Relaxed structures: In0.5625Ga0.4375As0.625P0.375/In0.5625Al0.1875Ga0.25As on InP(001)

Each layer is strained to the substrate's lattice, and an alloy is one quasirandom cell.

A superlattice of the two layers (Al4As39Ga14In30P9), relaxed in r2SCAN:
96
Lattice="8.3226 0 0 0 8.3226 0 0 0 34.948" pbc="T T T"
In 8.285 0.043 0.719
In 4.193 4.112 0.732
Ga 8.271 4.118 0.712
In 4.189 0.066 0.794
As 1.969 4.043 2.13
P 6.345 4.146 2.09
P 6.26 0.014 2.248
As 2.052 0.126 2.299
In 6.3 2.135 3.646
In 2.057 6.188 3.637
In 6.271 6.187 3.604
Ga 2.012 2.148 3.681
P 0.101 2.187 5.075
As 4.057 2.185 5.053
As 4.171 6.136 5.161
As 8.316 6.145 5.205
In 0.041 0.089 6.519
Ga 0.036 4.073 6.514
Ga 4.128 4.122 6.549
In 4.12 0.032 6.568
As 6.257 4.034 7.832
As 2.066 4.142 7.948
As 6.268 0.116 8.033
As 2.049 0.002 8.156
In 6.311 6.178 9.344
Ga 2.066 2.133 9.405
Ga 6.264 2.138 9.382
Ga 2.009 6.175 9.389
P 4.174 2.115 10.592
P 8.319 2.19 10.686
As 4.066 6.221 10.707
P 0.099 6.123 10.797
In 0.013 0.031 12.106
In 4.164 0.091 12.118
Ga 0.001 4.118 12.103
In 4.171 4.082 12.173
P 6.247 0.01 13.546
P 6.371 4.141 13.456
As 1.967 4.044 13.597
As 2.089 0.12 13.698
In 6.257 6.207 14.937
In 6.308 2.106 14.984
Ga 2.018 2.118 15.105
In 2.081 6.21 15.071
P 0.075 2.082 16.445
As 4.095 2.184 16.442
As 4.214 6.134 16.571
As 8.282 6.247 16.554
In 4.176 0.041 17.965
In 8.316 0.08 17.998
Ga 4.17 4.113 17.956
In 8.311 4.087 17.994
As 6.123 4.03 19.445
As 2.196 4.147 19.396
As 2.092 0.008 19.52
As 6.236 0.133 19.569
In 6.209 6.206 20.911
In 2.131 2.118 21.029
Al 6.2 2.121 20.986
In 2.125 6.199 21
As 8.207 2.196 22.396
As 4.289 2.081 22.526
As 8.293 6.14 22.462
As 4.204 6.247 22.573
Al 4.215 0.01 23.89
In 8.252 0.02 23.88
Ga 4.217 4.158 23.879
Ga 8.261 4.155 23.871
As 2.08 4.151 25.117
As 2.182 0.008 25.218
As 6.235 4.16 25.324
As 6.12 0 25.432
In 2.126 2.116 26.727
Al 6.205 2.11 26.733
In 2.123 6.205 26.723
Ga 6.203 6.206 26.734
As 8.225 2.085 28.086
As 8.219 6.241 28.105
As 4.269 2.189 28.231
As 4.271 6.142 28.25
In 8.26 0.012 29.65
In 4.223 0.014 29.703
Ga 4.224 4.154 29.695
In 8.267 4.154 29.658
As 2.171 4.168 31.039
As 2.056 8.315 31.149
As 6.156 4.08 31.211
As 6.27 0.089 31.321
In 2.073 2.116 32.651
Al 6.242 2.116 32.679
In 2.077 6.205 32.669
In 6.24 6.214 32.734
As 4.258 2.071 34.083
As 8.221 2.19 34.135
As 4.135 6.265 34.246
As 0.017 6.137 34.277
